Relaxed structures from a DFT study of Al on Pt's site paired with one Pt vacancy in PtAl2 (Fm-3m)

They can include metastable forms and reference structures, such as a clean host or a free molecule. Learned potentials proposed many of the starting structures, and made any amorphous part.

A periodic cell (Al65Pt30), relaxed in r2SCAN:
95
Lattice="-11.8111 0 0 0 0 -11.8111 0 -11.8111 0" pbc="T T T"
Pt -5.879 -11.803 -11.797
Pt -2.924 -8.889 -11.782
Pt -5.895 -5.915 -11.792
Pt -0.02 -5.967 -11.642
Al -1.573 -4.306 -10.459
Al -10.314 -10.385 -10.379
Al -1.479 -10.443 -10.398
Al -10.233 -7.502 -10.432
Al -4.465 -7.437 -10.372
Al -4.452 -4.391 -10.374
Al -10.209 -4.333 -10.432
Al -7.367 -10.343 -10.321
Al -4.422 -10.344 -10.291
Al -7.404 -7.371 -10.307
Al -7.401 -4.48 -10.285
Al -10.362 -1.521 -10.309
Al -7.362 -1.48 -10.319
Al -1.441 -1.507 -10.307
Al -4.391 -1.448 -10.285
Al -1.393 -7.7 -10.198
Al -11.764 -5.814 -8.951
Pt -8.885 -0.001 -8.867
Pt -2.862 -11.763 -8.801
Pt -5.917 -8.854 -8.848
Pt -9.078 -5.992 -8.774
Al -2.876 -5.955 -8.811
Pt -0.02 -3.123 -8.798
Pt -5.895 -2.973 -8.85
Al -1.371 -10.016 -7.475
Pt -1.25 -7.308 -7.455
Al -10.288 -10.397 -7.377
Al -7.386 -10.331 -7.382
Al -4.431 -10.349 -7.379
Al -7.427 -7.376 -7.389
Al -7.404 -4.458 -7.394
Al -10.36 -1.493 -7.399
Al -7.38 -1.48 -7.395
Al -4.403 -1.476 -7.376
Al -1.462 -1.533 -7.389
Al -10.571 -7.511 -7.255
Al -4.469 -7.428 -7.337
Al -4.465 -4.394 -7.329
Al -10.233 -4.332 -7.263
Al -1.395 -4.567 -7.067
Pt -0.049 -11.755 -5.994
Pt -2.995 -8.87 -5.895
Pt -8.929 -8.831 -5.934
Pt -5.917 -5.918 -5.912
Pt -2.924 -2.983 -5.876
Pt -8.843 -2.922 -5.857
Pt -5.907 -0.003 -5.911
Al -1.372 -7.291 -4.748
Al -7.395 -10.3 -4.466
Al -1.493 -10.314 -4.45
Al -10.383 -1.425 -4.456
Al -10.394 -10.319 -4.446
Al -4.434 -10.321 -4.444
Al -10.289 -7.387 -4.369
Al -7.386 -7.383 -4.434
Al -4.431 -7.386 -4.417
Al -4.422 -4.474 -4.421
Al -10.314 -4.387 -4.38
Al -7.367 -4.444 -4.423
Al -7.365 -1.455 -4.411
Al -4.41 -1.478 -4.448
Al -1.452 -1.444 -4.439
Al -1.48 -4.367 -4.322
Pt -8.879 -11.774 -2.991
Pt -2.944 -11.793 -2.972
Pt -5.907 -8.854 -2.952
Pt -0.048 -8.771 -3.01
Pt -2.862 -5.964 -3.002
Pt -8.884 -5.899 -2.953
Pt -5.88 -2.968 -2.962
Pt -11.793 -2.953 -2.941
Al -7.365 -10.354 -1.499
Al -10.382 -10.309 -1.529
Al -4.41 -10.317 -1.476
Al -1.452 -10.326 -1.51
Al -10.36 -7.367 -1.462
Al -7.379 -7.37 -1.473
Al -4.403 -7.389 -1.478
Al -4.391 -4.48 -1.506
Al -7.362 -4.446 -1.474
Al -10.309 -1.469 -1.486
Al -1.462 -1.464 -1.49
Al -7.365 -1.449 -1.504
Al -4.435 -1.45 -1.504
Al -1.462 -7.376 -1.421
Al -10.362 -4.456 -1.433
Al -1.441 -4.458 -1.447
Pt -2.986 -2.903 -0.051
Pt -8.843 -8.908 -0.032
Pt -8.804 -2.928 -0.026
Pt -11.793 -0.014 -0.001

A periodic cell (Al65Pt30), relaxed in r2SCAN:
95
Lattice="-11.8111 0 0 0 0 -11.8111 0 -11.8111 0" pbc="T T T"
Pt -0.031 -11.745 -11.779
Pt -8.878 -8.857 -11.785
Pt -0.043 -5.979 -11.749
Pt -2.94 -6.004 -11.586
Al -4.504 -7.617 -10.457
Al -1.546 -10.295 -10.387
Al -4.561 -4.29 -10.384
Al -1.343 -4.285 -10.358
Al -4.457 -10.401 -10.328
Al -10.332 -10.327 -10.339
Al -7.392 -10.343 -10.338
Al -1.293 -7.681 -10.276
Al -10.28 -7.351 -10.349
Al -7.38 -7.378 -10.336
Al -10.315 -4.438 -10.332
Al -7.405 -4.446 -10.336
Al -10.334 -1.456 -10.35
Al -7.4 -1.465 -10.326
Al -4.412 -1.462 -10.329
Al -1.475 -1.452 -10.335
Al -2.905 -5.992 -8.969
Pt -2.918 -11.767 -8.884
Pt -5.891 -8.887 -8.879
Pt -8.862 -5.932 -8.85
Pt -8.893 -11.772 -8.849
Pt -11.773 -2.919 -8.846
Pt -5.924 -2.936 -8.843
Al -1.5 -10.363 -7.359
Al -10.342 -10.314 -7.375
Al -7.372 -10.323 -7.38
Al -4.42 -10.341 -7.372
Al -1.377 -7.478 -7.426
Al -10.303 -7.37 -7.365
Al -7.363 -7.4 -7.381
Al -4.47 -7.42 -7.365
Al -10.323 -4.431 -7.378
Al -7.391 -4.439 -7.374
Al -4.456 -4.411 -7.372
Al -1.433 -4.391 -7.38
Al -10.328 -1.464 -7.368
Al -7.392 -1.458 -7.388
Al -4.405 -1.455 -7.39
Al -1.482 -1.468 -7.381
Pt -11.808 -11.777 -5.921
Pt -5.902 -11.804 -5.901
Pt -8.879 -8.858 -5.915
Pt -2.915 -8.835 -5.94
Pt -5.893 -5.913 -5.9
Pt -0.016 -5.94 -5.944
Pt -8.864 -2.951 -5.892
Pt -2.946 -2.976 -5.914
Al -4.406 -10.32 -4.451
Al -10.347 -10.313 -4.41
Al -7.382 -10.315 -4.426
Al -1.488 -10.331 -4.431
Al -10.35 -7.389 -4.414
Al -7.38 -7.395 -4.425
Al -4.413 -7.394 -4.44
Al -1.478 -7.377 -4.43
Al -10.35 -4.457 -4.438
Al -7.388 -4.452 -4.431
Al -4.417 -4.439 -4.422
Al -1.467 -4.443 -4.429
Al -10.349 -1.46 -4.431
Al -7.387 -1.461 -4.435
Al -4.405 -1.474 -4.441
Al -1.485 -1.468 -4.437
Pt -8.866 -11.804 -2.954
Pt -11.793 -2.945 -2.956
Pt -5.924 -2.939 -2.965
Pt -2.958 -11.793 -2.929
Pt -5.884 -8.877 -2.931
Pt -0.032 -8.867 -2.919
Pt -8.867 -5.913 -2.941
Pt -2.943 -5.924 -2.904
Al -10.328 -10.332 -1.471
Al -7.4 -10.33 -1.467
Al -4.425 -10.336 -1.451
Al -1.484 -10.349 -1.488
Al -10.334 -7.379 -1.465
Al -7.402 -7.393 -1.463
Al -4.468 -7.395 -1.536
Al -1.445 -7.403 -1.493
Al -7.389 -4.445 -1.461
Al -4.458 -4.383 -1.523
Al -1.418 -4.404 -1.508
Al -10.353 -1.452 -1.45
Al -7.4 -1.472 -1.466
Al -4.424 -1.479 -1.474
Al -1.464 -1.468 -1.468
Al -10.355 -4.463 -1.44
Pt -5.873 -5.928 -0.013
Pt -8.87 -2.959 -0.002
Pt -2.939 -2.965 -0.013
Pt -5.901 -0.001 -0.008

A periodic cell (Al65Pt30), relaxed in r2SCAN:
95
Lattice="-11.8111 0 0 0 0 -11.8111 0 -11.8111 0" pbc="T T T"
Pt -5.872 -11.776 -11.801
Pt -0.005 -11.793 -11.795
Pt -8.906 -8.859 -11.784
Al -2.724 -8.64 -11.569
Pt -2.93 -6.074 -11.643
Al -10.316 -7.308 -10.409
Al -4.519 -4.342 -10.354
Al -1.343 -4.291 -10.391
Al -10.322 -10.35 -10.345
Al -7.399 -10.338 -10.334
Al -4.433 -10.321 -10.287
Al -7.432 -7.388 -10.329
Al -4.695 -7.432 -10.285
Al -10.326 -4.423 -10.339
Al -7.42 -4.44 -10.329
Al -10.332 -1.472 -10.339
Al -7.379 -1.454 -10.327
Al -4.419 -1.457 -10.321
Al -1.485 -1.475 -10.333
Al -1.373 -10.421 -10.213
Al -2.725 -6.147 -9.077
Pt -8.894 -11.783 -8.85
Pt -8.907 -5.933 -8.858
Pt -2.939 -11.802 -8.848
Pt -5.959 -8.904 -8.814
Pt -5.916 -2.956 -8.849
Pt -11.781 -2.926 -8.843
Al -7.397 -10.365 -7.352
Al -4.44 -10.359 -7.358
Al -10.371 -10.325 -7.392
Al -10.321 -7.372 -7.367
Al -7.399 -7.383 -7.379
Al -4.433 -7.43 -7.396
Al -4.4 -4.461 -7.435
Al -10.331 -4.421 -7.372
Al -7.393 -4.449 -7.393
Al -1.442 -4.428 -7.415
Al -10.325 -1.473 -7.367
Al -7.388 -1.474 -7.398
Al -4.423 -1.482 -7.378
Al -1.478 -1.485 -7.378
Al -1.5 -10.374 -7.343
Al -1.374 -7.503 -7.296
Pt -0.003 -11.802 -5.915
Pt -8.894 -8.867 -5.934
Pt -2.939 -8.869 -5.915
Pt -5.872 -5.916 -5.941
Pt -0.005 -5.922 -5.924
Pt -8.848 -2.956 -5.904
Pt -2.943 -2.993 -5.931
Pt -5.905 -0.021 -5.885
Al -7.379 -7.39 -4.451
Al -7.371 -4.458 -4.453
Al -10.325 -10.35 -4.433
Al -7.388 -10.319 -4.432
Al -4.423 -10.339 -4.424
Al -1.478 -10.339 -4.421
Al -10.332 -7.378 -4.434
Al -4.419 -7.396 -4.449
Al -1.485 -7.384 -4.431
Al -10.335 -4.438 -4.445
Al -4.429 -4.433 -4.441
Al -1.465 -4.442 -4.439
Al -10.337 -1.474 -4.432
Al -7.394 -1.472 -4.434
Al -4.379 -1.476 -4.43
Al -1.488 -1.477 -4.429
Pt -11.781 -8.874 -2.98
Pt -8.857 -5.905 -2.959
Pt -11.79 -2.951 -2.955
Pt -5.924 -2.929 -2.976
Pt -8.848 -0.001 -2.95
Pt -2.943 -11.786 -2.913
Pt -5.915 -8.868 -2.95
Pt -2.965 -5.899 -2.935
Al -4.519 -7.363 -1.563
Al -1.343 -7.326 -1.614
Al -10.331 -10.345 -1.484
Al -7.393 -10.324 -1.457
Al -1.442 -10.302 -1.477
Al -10.326 -7.378 -1.483
Al -7.419 -7.388 -1.465
Al -10.335 -4.452 -1.454
Al -7.395 -4.423 -1.483
Al -4.477 -4.385 -1.521
Al -1.475 -4.37 -1.536
Al -10.335 -1.461 -1.468
Al -4.429 -1.464 -1.473
Al -1.465 -1.467 -1.464
Al -4.4 -10.282 -1.445
Al -7.371 -1.453 -1.448
Pt -5.921 -5.894 -0.012
Pt -0.016 -5.891 -0.014
Pt -2.965 -2.971 -0.007
Pt -8.857 -2.947 -0.001

A periodic cell (Al65Pt30), relaxed in r2SCAN:
95
Lattice="-11.8111 0 0 0 0 -11.8111 0 -11.8111 0" pbc="T T T"
Pt -11.808 -11.776 -11.799
Pt -8.894 -8.84 -11.775
Pt -5.865 -5.923 -11.766
Pt 0 -5.873 -11.806
Pt -2.917 -3.004 -11.756
Al -1.405 -7.469 -10.505
Al -7.39 -10.337 -10.357
Al -10.298 -4.403 -10.371
Al -1.461 -1.461 -10.358
Al -10.297 -1.442 -10.372
Al -4.435 -10.363 -10.346
Al -1.494 -10.322 -10.31
Al -10.374 -7.355 -10.295
Al -7.395 -7.372 -10.323
Al -4.378 -7.406 -10.302
Al -4.406 -4.455 -10.316
Al -7.374 -4.421 -10.337
Al -7.36 -1.496 -10.287
Al -4.434 -1.502 -10.341
Al -10.424 -10.244 -10.245
Al -1.465 -4.479 -10.176
Pt -8.869 -11.776 -8.861
Pt -5.916 -8.875 -8.884
Pt -8.864 -5.873 -8.858
Pt -11.726 -2.87 -8.943
Pt -2.961 -0.05 -8.87
Pt -5.849 -3.012 -8.826
Pt -0.151 -8.735 -8.707
Al -2.449 -6.431 -8.374
Al -1.404 -10.542 -7.454
Al -10.165 -7.469 -7.453
Al -10.359 -10.322 -7.364
Al -7.383 -10.328 -7.392
Al -4.402 -10.332 -7.418
Al -7.393 -7.371 -7.382
Al -4.639 -7.398 -7.38
Al -10.493 -4.479 -7.393
Al -4.262 -4.466 -7.368
Pt -1.482 -4.456 -7.377
Al -7.383 -4.428 -7.38
Al -1.477 -1.592 -7.381
Al -10.311 -1.461 -7.397
Al -7.378 -1.483 -7.382
Al -4.455 -1.463 -7.374
Al -0.483 -6.43 -6.409
Al -2.542 -8.492 -6.316
Pt -5.889 -11.765 -5.913
Pt -8.834 -8.879 -5.888
Pt -5.898 -5.868 -5.906
Pt -8.913 -3.004 -5.941
Pt -11.799 -0.05 -5.897
Pt -3.041 -2.855 -5.817
Al -1.49 -4.466 -4.596
Al -4.4 -10.295 -4.458
Al -1.44 -10.332 -4.456
Al -10.367 -7.406 -4.48
Al -4.4 -7.342 -4.458
Al -10.354 -4.455 -4.452
Al -7.397 -1.49 -4.48
Al -10.323 -10.363 -4.423
Al -7.378 -10.34 -4.403
Al -7.374 -7.364 -4.441
Al -7.393 -4.42 -4.428
Al -4.465 -4.396 -4.393
Al -10.328 -1.502 -4.423
Al -1.484 -1.462 -4.403
Al -4.473 -1.44 -4.385
Al -1.478 -7.398 -4.219
Pt -2.945 -11.765 -2.969
Pt -5.868 -8.829 -2.99
Pt -8.903 -5.923 -2.993
Pt -2.953 -5.868 -2.96
Pt -0.032 -3.012 -3.009
Pt -11.785 -8.875 -2.942
Pt -5.934 -2.945 -2.924
Pt -8.853 -0.02 -2.946
Al -10.312 -10.337 -1.468
Al -7.379 -10.295 -1.479
Al -4.455 -10.34 -1.48
Al -1.465 -10.328 -1.475
Al -10.346 -7.372 -1.463
Al -7.383 -7.381 -1.476
Al -4.417 -7.364 -1.484
Al -1.476 -7.371 -1.465
Al -7.382 -4.493 -1.476
Al -10.332 -4.42 -1.484
Al -4.43 -4.42 -1.465
Al -1.478 -4.428 -1.474
Al -10.382 -1.496 -1.498
Al -7.38 -1.463 -1.477
Al -4.378 -1.49 -1.461
Al -1.476 -1.483 -1.479
Pt -2.97 -8.879 -0.024
Pt -8.831 -2.942 -0.027
Pt -5.912 -0.02 -0.005
